Relaxed surfaces of MnTcO3 (R-3)

Miller indices refer to the conventional cell with roughly a = 5.2 Å, c = 14.3 Å. A slab's termination, or an adsorbate's site, needn't be the most stable one. Unless it was free, the lattice is the bulk crystal's, which may come from another functional.

A (0001) slab (6 Mn, 18 O and 6 Tc atoms, net moment 12 μB), relaxed in r2SCAN+U:
30
Lattice="5.2529 0 0 -2.6264 4.5491 0 0 0 27.8252" pbc="T T F"
Mn 0 0 7.662
O 1.907 0.039 8.045
O 4.265 1.632 8.045
O 1.706 2.878 8.045
Tc 0 3.033 9.067
Tc 2.626 1.516 9.213
O 0.883 1.648 10.265
O -1.64 2.96 10.265
O 0.757 4.49 10.265
Mn 0 0 11.152
Mn 0 3.033 11.947
O 1.604 0.07 12.799
O 4.39 1.354 12.799
O 1.885 3.125 12.799
Tc 2.626 1.516 13.767
Tc 0 0 14.058
O 3.489 0.162 15.026
O 1.022 1.446 15.026
O 3.368 2.941 15.026
Mn 0 3.033 15.879
Mn 2.626 1.516 16.673
O -0.757 1.576 17.56
O 1.64 3.105 17.56
O -0.883 4.417 17.56
Tc 0 0 18.612
Tc 0 3.033 18.759
O 0.719 1.477 19.78
O -1.706 3.188 19.78
O 0.987 4.433 19.78
Mn 2.626 1.516 20.163
